Relaxed structures: Pnnm In4Se3(100) on C2/m PaOBr3(10-1)

1 cell of In4Se3(100) on 1 of PaOBr3(10-1), with [001] along [010]; the film is strained by −0.8% and −2.1% in the plane and +1.1% along its normal. The learned potential PET-MAD placed the film on the substrate, for up to three pairs of terminations. DFT then relaxed up to 6 Å on each side of the interface, with the rest of the substrate held and the rest of the film rigid, and the same atoms of each slab alone.

The interface (24 Br, 32 In, 8 O, 8 Pa and 24 Se atoms), relaxed in r2SCAN+rVV10:
96
Lattice="3.9988 0 0 0 15.3257 0 0 0 60.48" pbc="T T F"
Br 1.999 0.404 6.659
Br 0.015 12.3 6.74
Pa 3.997 14.385 8.408
O 1.996 13.857 9.107
Br 2.007 10.126 9.499
Br 0.007 1.218 9.977
O 3.993 12.85 10.285
Pa 1.996 12.334 11.007
Br 2.01 4.006 11.611
Br 0 7.409 11.583
Br 2.002 14.458 12.624
Br 3.997 11.065 12.788
Pa 1.999 6.055 13.316
O 0 5.539 14.025
Br 0 1.887 14.246
Br 1.999 8.22 14.868
O 1.999 4.569 15.088
Pa 0 4.053 15.798
Br 0 11.184 16.403
Br 1.999 14.531 16.39
Br 1.999 2.751 17.512
Br 0 6.098 17.498
Pa 0 13.229 18.104
O 1.999 12.713 18.813
Br 1.999 9.061 19.034
Br 0 0.069 19.656
O 0 11.743 19.876
Pa 1.999 11.227 20.586
Br 3.93 6.258 21.145
Br 1.942 2.869 21.266
Br 3.997 9.916 22.316
Br 1.993 13.262 22.301
Pa 1.931 4.99 22.872
O 3.93 4.492 23.637
Br 3.939 0.712 23.951
Br 1.934 7.173 24.422
O 1.93 3.457 24.665
Pa 3.929 2.974 25.332
Br 3.919 5.186 27.073
Br 1.928 1.794 27.212
In 3.885 4.272 29.711
In 3.878 8.32 29.698
In 3.878 12.529 30.16
Se 1.885 5.77 30.442
Se 1.879 10.467 30.413
Se 1.879 0.058 30.545
In 3.878 1.742 30.788
Se 3.879 7.89 32.702
In 1.88 9.636 32.932
Se 3.879 12.858 33.057
Se 3.88 2.886 33.202
In 1.879 14.558 33.16
In 1.883 5.535 33.458
In 1.882 1.607 34.59
In 1.872 11.19 35.237
In 1.878 7.46 36.233
Se 3.876 9.856 36.651
In 1.88 13.51 36.719
Se 3.877 4.904 36.823
In 1.876 3.105 36.94
Se 3.88 15.198 36.877
In 3.875 10.761 39.135
Se 1.877 7.547 39.205
Se 1.878 12.563 39.265
Se 1.877 2.194 39.424
In 3.876 5.854 39.366
In 3.873 15.128 39.845
In 3.872 3.522 40.837
In 3.883 9.266 41.492
In 3.878 12.996 42.474
Se 1.879 10.599 42.903
In 3.877 6.942 42.972
Se 1.879 0.228 43.071
Se 1.877 5.255 43.138
In 3.88 2.027 43.19
In 1.882 9.691 45.393
Se 3.88 12.91 45.449
Se 3.879 7.891 45.515
In 1.881 14.602 45.617
Se 3.879 2.935 45.678
In 1.882 5.325 46.11
In 1.882 1.607 47.093
In 1.872 11.19 47.741
In 1.873 7.566 48.94
Se 3.864 4.975 49.038
Se 3.873 9.927 49.174
In 1.865 13.522 49.233
Se 3.867 15.259 49.299
In 1.861 3.176 49.352
In 3.864 5.067 51.703
In 3.86 10.777 51.828
Se 1.858 12.739 51.811
Se 1.861 3.157 51.993
Se 1.871 6.98 51.997
In 3.868 15.245 52.229
In 3.876 8.425 53.848

The slab of C2/m PaOBr3(10-1) alone (24 Br, 8 O and 8 Pa atoms), relaxed in r2SCAN+rVV10:
40
Lattice="3.9988 0 0 0 15.3257 0 0 0 34.56" pbc="T T F"
Br 1.999 0.404 6.953
Br 0.015 12.3 7.034
Pa 3.997 14.385 8.701
O 1.996 13.857 9.4
Br 2.007 10.126 9.793
Br 0.007 1.218 10.271
O 3.993 12.85 10.579
Pa 1.996 12.334 11.301
Br 2.01 4.006 11.905
Br 0 7.409 11.877
Br 2.002 14.458 12.918
Br 3.997 11.065 13.082
Pa 1.999 6.055 13.609
O 0 5.539 14.319
Br 0 1.887 14.539
Br 1.999 8.22 15.162
O 1.999 4.569 15.382
Pa 0 4.053 16.092
Br 0 11.184 16.697
Br 1.999 14.531 16.683
Br 1.999 2.751 17.806
Br 0 6.098 17.792
Pa 0 13.229 18.397
O 1.999 12.713 19.107
Br 1.999 9.061 19.328
Br 0 0.069 19.95
O 0 11.743 20.17
Pa 1.999 11.227 20.88
Br 3.941 6.202 21.495
Br 1.949 2.842 21.58
Br 0 9.91 22.599
Br 1.995 13.268 22.583
Pa 1.943 4.92 23.235
O 3.942 4.405 23.942
Br 3.946 0.8 24.234
Br 1.945 7.128 24.719
O 1.944 3.493 25.07
Pa 3.943 2.971 25.767
Br 3.943 5.038 27.437
Br 1.943 1.665 27.498

The strained slab of Pnnm In4Se3(100) alone (32 In and 24 Se atoms), relaxed in r2SCAN+rVV10:
56
Lattice="3.9988 0 0 0 15.3257 0 0 0 38.4" pbc="T T F"
In 3.869 8.443 7.055
In 3.864 4.211 7.476
In 3.869 12.536 7.47
Se 1.865 5.806 7.651
Se 1.868 10.465 7.925
Se 1.868 15.322 7.985
In 3.868 1.619 8.314
Se 3.866 7.845 10.116
In 1.867 9.6 10.388
Se 3.868 12.809 10.447
In 1.869 14.484 10.635
Se 3.871 2.86 10.665
In 1.867 5.653 10.933
In 1.873 1.56 12.041
In 1.863 11.143 12.688
In 1.869 7.413 13.684
Se 3.868 9.809 14.102
In 1.871 13.463 14.171
Se 3.868 4.858 14.274
Se 3.871 15.151 14.328
In 1.867 3.059 14.391
In 3.866 10.714 16.586
Se 1.868 7.5 16.656
Se 1.869 12.517 16.716
In 3.867 5.808 16.818
Se 1.868 2.147 16.875
In 3.864 15.081 17.296
In 3.864 3.476 18.288
In 3.874 9.219 18.943
In 3.869 12.95 19.926
In 3.868 6.896 20.423
Se 1.87 10.552 20.354
Se 1.87 0.181 20.522
In 3.871 1.981 20.641
Se 1.868 5.208 20.589
In 1.873 9.644 22.844
Se 3.871 12.863 22.901
Se 3.87 7.845 22.966
Se 3.87 2.888 23.129
In 1.872 14.555 23.068
In 1.873 5.279 23.561
In 1.873 1.56 24.545
In 1.863 11.143 25.192
In 1.864 7.519 26.391
Se 3.855 4.928 26.49
Se 3.864 9.881 26.625
In 1.856 13.475 26.685
In 1.852 3.129 26.804
Se 3.858 15.212 26.75
In 3.855 5.02 29.155
In 3.851 10.73 29.279
Se 1.849 12.693 29.262
Se 1.852 3.11 29.445
Se 1.862 6.933 29.448
In 3.859 15.199 29.68
In 3.867 8.378 31.299

The interface (24 Br, 32 In, 8 O, 8 Pa and 24 Se atoms), relaxed in r2SCAN+rVV10:
96
Lattice="3.9988 0 0 0 15.3257 0 0 0 60.48" pbc="T T F"
Br 1.999 0.404 6.581
Br 0.015 12.3 6.662
Pa 3.997 14.385 8.33
O 1.996 13.857 9.029
Br 2.007 10.126 9.421
Br 0.007 1.218 9.899
O 3.993 12.85 10.207
Pa 1.996 12.334 10.93
Br 2.01 4.006 11.533
Br 0 7.409 11.505
Br 2.002 14.458 12.546
Br 3.997 11.065 12.71
Pa 1.999 6.055 13.238
O 0 5.539 13.947
Br 0 1.887 14.168
Br 1.999 8.22 14.79
O 1.999 4.569 15.011
Pa 0 4.053 15.72
Br 0 11.184 16.325
Br 1.999 14.531 16.312
Br 1.999 2.751 17.434
Br 0 6.098 17.421
Pa 0 13.229 18.026
O 1.999 12.713 18.736
Br 1.999 9.061 18.956
Br 0 0.069 19.578
O 0 11.743 19.799
Pa 1.999 11.227 20.508
Br 3.943 6.29 21.101
Br 1.954 2.877 21.192
Br 3.998 9.919 22.244
Br 1.994 13.263 22.224
Pa 1.946 4.992 22.803
O 3.946 4.463 23.555
Br 3.954 0.714 23.851
Br 1.947 7.14 24.411
O 1.946 3.479 24.629
Pa 3.946 2.961 25.248
Br 1.947 1.734 27.129
Br 3.946 5.159 27.112
In 3.949 3.985 29.563
In 3.952 8.196 29.947
Se 1.953 10.362 30.524
In 3.951 1.419 30.558
Se 1.95 5.426 30.554
In 3.952 12.401 30.636
Se 1.951 15.089 30.643
Se 3.953 7.704 32.92
In 1.951 4.35 33.032
Se 3.951 2.564 33.056
In 1.953 9.408 33.079
Se 3.955 13.024 33.364
In 1.955 15.27 33.743
In 1.957 11.668 34.686
In 1.947 5.926 35.333
In 1.952 2.195 36.329
Se 3.951 4.591 36.747
In 1.954 8.245 36.816
Se 3.951 14.966 36.919
Se 3.955 9.933 36.973
In 1.951 13.167 37.036
In 3.95 5.496 39.231
Se 1.952 2.282 39.301
Se 1.952 7.299 39.361
In 3.95 0.59 39.463
Se 1.951 12.255 39.52
In 3.948 9.864 39.941
In 3.947 13.584 40.933
In 3.957 4.001 41.588
In 3.953 7.732 42.571
Se 1.954 5.335 42.999
In 3.952 1.678 43.068
Se 1.954 10.289 43.167
Se 1.952 15.316 43.234
In 3.955 12.089 43.286
In 1.957 4.427 45.489
Se 3.955 7.646 45.546
Se 3.954 2.627 45.611
In 1.956 9.338 45.713
Se 3.954 12.997 45.774
In 1.957 0.061 46.206
In 1.957 11.668 47.19
In 1.947 5.926 47.837
In 1.952 2 48.875
Se 3.947 4.353 48.891
Se 3.941 14.973 49.543
In 1.94 13.163 49.588
In 1.941 7.979 49.661
Se 3.942 9.681 49.692
In 3.946 4.82 51.461
Se 1.944 2.742 51.894
Se 1.948 6.568 52.015
Se 1.94 12.371 52.09
In 3.946 0.716 52.195
In 3.943 10.007 52.592
In 3.941 13.471 53.928

The strained slab of Pnnm In4Se3(100) alone (32 In and 24 Se atoms), relaxed in r2SCAN+rVV10:
56
Lattice="3.9988 0 0 0 15.3257 0 0 0 38.4" pbc="T T F"
In 3.957 4.096 6.602
In 3.957 7.472 7.82
In 3.958 1.476 8.24
Se 1.957 5.212 8.386
Se 1.956 11.01 8.422
Se 1.96 14.789 8.531
In 3.955 12.739 8.977
Se 3.956 7.897 10.669
In 1.956 9.592 10.771
Se 3.956 2.573 10.893
In 1.957 4.365 10.889
Se 3.959 13.178 11.542
In 1.96 0.186 11.652
In 1.961 11.627 12.632
In 1.952 5.885 13.279
In 1.957 2.154 14.275
Se 3.956 4.55 14.693
In 1.959 8.204 14.761
Se 3.959 9.892 14.919
Se 3.956 14.925 14.865
In 1.955 13.126 14.982
Se 1.956 2.241 17.247
In 3.954 5.455 17.177
Se 1.957 7.258 17.307
In 3.955 0.549 17.408
Se 1.956 12.214 17.466
In 3.953 9.823 17.887
In 3.952 13.543 18.878
In 3.962 3.96 19.534
In 3.958 7.691 20.516
Se 1.958 5.293 20.945
In 3.956 1.637 21.014
Se 1.958 10.248 21.113
In 3.959 12.048 21.232
Se 1.956 15.275 21.18
In 1.961 4.386 23.435
Se 3.959 7.605 23.491
Se 3.958 2.586 23.557
In 1.96 9.297 23.659
Se 3.958 12.956 23.72
In 1.961 0.02 24.152
In 1.961 11.627 25.135
In 1.952 5.885 25.782
In 1.957 1.958 26.82
Se 3.951 4.311 26.837
In 1.945 13.121 27.534
Se 3.946 14.932 27.488
In 1.946 7.938 27.607
Se 3.947 9.64 27.638
In 3.95 4.779 29.406
Se 1.949 2.701 29.84
Se 1.952 6.527 29.961
Se 1.945 12.33 30.035
In 3.95 0.675 30.14
In 3.948 9.966 30.538
In 3.946 13.43 31.873

The interface (24 Br, 32 In, 8 O, 8 Pa and 24 Se atoms), relaxed in r2SCAN+rVV10:
96
Lattice="3.9988 0 0 0 15.3257 0 0 0 60.48" pbc="T T F"
Br 1.999 0.404 7.743
Br 0.015 12.3 7.824
Pa 3.997 14.385 9.492
O 1.996 13.857 10.191
Br 2.007 10.126 10.583
Br 0.007 1.218 11.061
O 3.993 12.85 11.369
Pa 1.996 12.334 12.091
Br 2.01 4.006 12.695
Br 0 7.409 12.667
Br 2.002 14.458 13.708
Br 3.997 11.065 13.872
Pa 1.999 6.055 14.399
O 0 5.539 15.109
Br 0 1.887 15.33
Br 1.999 8.22 15.952
O 1.999 4.569 16.172
Pa 0 4.053 16.882
Br 0 11.184 17.487
Br 1.999 14.531 17.474
Br 1.999 2.751 18.596
Br 0 6.098 18.583
Pa 0 13.229 19.188
O 1.999 12.713 19.897
Br 1.999 9.061 20.118
Br 0 0.069 20.74
O 0 11.743 20.96
Pa 1.999 11.227 21.67
Br 1.923 3.018 22.165
Br 3.926 6.214 22.341
Br 3.996 9.918 23.394
Br 1.991 13.253 23.395
Pa 1.923 4.894 24.032
Br 3.915 1.02 24.513
O 3.921 4.271 24.695
Br 1.943 7.22 25.341
O 1.922 3.442 26.037
Pa 3.917 2.796 26.511
Br 1.903 0.644 27.404
Br 3.95 5.416 27.714
Se 3.871 12.906 29.081
Se 3.862 2.641 29.618
Se 3.864 8.367 29.671
In 1.864 14.405 29.811
In 1.859 4.479 29.921
In 1.323 10.724 30.494
In 1.865 7.159 30.918
In 1.92 1.069 31.772
In 1.948 12.775 32.944
Se 3.905 15.053 33.282
In 1.892 3.367 33.352
Se 3.892 5.045 33.5
In 1.887 8.222 33.517
Se 3.879 10.079 33.465
In 3.898 0.606 35.755
Se 1.897 12.712 35.811
Se 1.896 2.405 35.877
Se 1.896 7.362 36.039
In 3.897 11.02 35.979
In 3.898 4.972 36.471
In 3.898 8.69 37.455
In 3.888 14.432 38.102
In 3.894 2.837 39.098
Se 1.894 0.441 39.516
In 3.896 12.113 39.585
Se 1.894 5.393 39.688
Se 1.897 10.425 39.743
In 3.892 7.192 39.806
In 1.892 14.862 42.001
Se 3.893 2.75 42.07
Se 3.894 13.059 42.13
In 1.893 4.442 42.232
Se 3.893 8.103 42.29
In 1.891 10.494 42.711
In 1.89 6.775 43.702
In 1.9 1.031 44.357
In 1.896 12.626 45.34
In 1.894 3.355 45.837
Se 3.895 15.024 45.768
Se 3.895 10.069 45.937
Se 3.893 5.042 46.003
In 1.897 8.27 46.056
In 3.91 0.589 48.296
Se 1.892 12.669 48.263
Se 1.916 2.436 48.377
Se 1.975 7.454 48.503
In 3.875 10.973 48.452
In 3.994 5.351 48.771
In 0.288 8.885 50.322
In 3.88 14.647 50.804
In 0.603 2.828 51.386
In 3.842 6.407 51.572
In 3.818 11.931 51.583
Se 1.886 0.317 52.187
Se 1.823 10.306 52.239
Se 1.871 5.237 52.719

The strained slab of Pnnm In4Se3(100) alone (32 In and 24 Se atoms), relaxed in r2SCAN+rVV10:
56
Lattice="3.9988 0 0 0 15.3257 0 0 0 38.4" pbc="T T F"
Se 3.914 12.852 7.346
Se 3.806 2.615 7.849
Se 3.877 7.98 7.855
In 1.796 4.242 8.541
In 1.9 14.04 8.479
In 2.632 10.472 8.778
In 1.872 6.988 9.25
In 2.288 1.174 9.819
In 1.98 12.968 11.322
Se 3.973 15.08 11.608
In 1.883 3.278 11.672
Se 3.894 4.976 11.842
In 1.903 8.2 11.797
Se 3.91 10.055 11.752
In 3.897 0.569 14.051
Se 1.897 12.676 14.107
Se 1.895 2.369 14.173
Se 1.895 7.325 14.336
In 3.896 10.984 14.275
In 3.898 4.935 14.768
In 3.897 8.654 15.751
In 3.888 14.396 16.398
In 3.893 2.8 17.395
Se 1.893 0.405 17.813
In 3.895 12.076 17.881
Se 1.893 5.356 17.985
Se 1.896 10.388 18.039
In 3.891 7.155 18.102
In 1.891 14.825 20.297
Se 3.892 2.714 20.366
Se 3.893 13.023 20.427
In 1.892 4.406 20.528
Se 3.892 8.067 20.586
In 1.89 10.458 21.007
In 1.889 6.738 21.998
In 1.899 0.994 22.653
In 1.895 12.59 23.636
In 1.893 3.318 24.134
Se 3.894 14.987 24.065
Se 3.894 10.033 24.233
Se 3.892 5.005 24.299
In 1.896 8.233 24.352
In 3.91 0.553 26.592
Se 1.891 12.632 26.56
Se 1.915 2.399 26.673
In 3.875 10.936 26.748
Se 1.974 7.418 26.799
In 3.994 5.314 27.067
In 0.287 8.849 28.618
In 3.879 14.611 29.1
In 0.602 2.791 29.682
In 3.841 6.37 29.868
In 3.817 11.895 29.879
Se 1.885 0.28 30.483
Se 1.823 10.269 30.536
Se 1.871 5.2 31.015
